Relaxed crystal structures

Dy2Fe3Ni (R-3m), relaxed in r2SCAN:
{"group": "R-3m", "cell": {"a": 5.122, "c": 12.804}, "sites": [["Dy", "6c", 0, 0, 0.375], ["Fe", "9d", 0.5, 0, 0.5], ["Ni", "3a", 0, 0, 0]]}

Hf2FeAl3 (R-3m), relaxed in r2SCAN:
{"group": "R-3m", "cell": {"a": 5.215, "c": 12.574}, "sites": [["Hf", "6c", 0, 0, 0.373], ["Fe", "3a", 0, 0, 0], ["Al", "9d", 0.5, 0, 0.5]]}

Ta2Fe3Be (R-3m), relaxed in r2SCAN:
{"group": "R-3m", "cell": {"a": 4.764, "c": 11.598}, "sites": [["Ta", "6c", 0, 0, 0.3746], ["Fe", "9d", 0.5, 0, 0.5], ["Be", "3a", 0, 0, 0]]}

Hf2Fe3Al (R-3m), relaxed in r2SCAN:
{"group": "R-3m", "cell": {"a": 4.99, "c": 12.406}, "sites": [["Hf", "6c", 0, 0, 0.3776], ["Fe", "9d", 0.5, 0, 0.5], ["Al", "3a", 0, 0, 0]]}
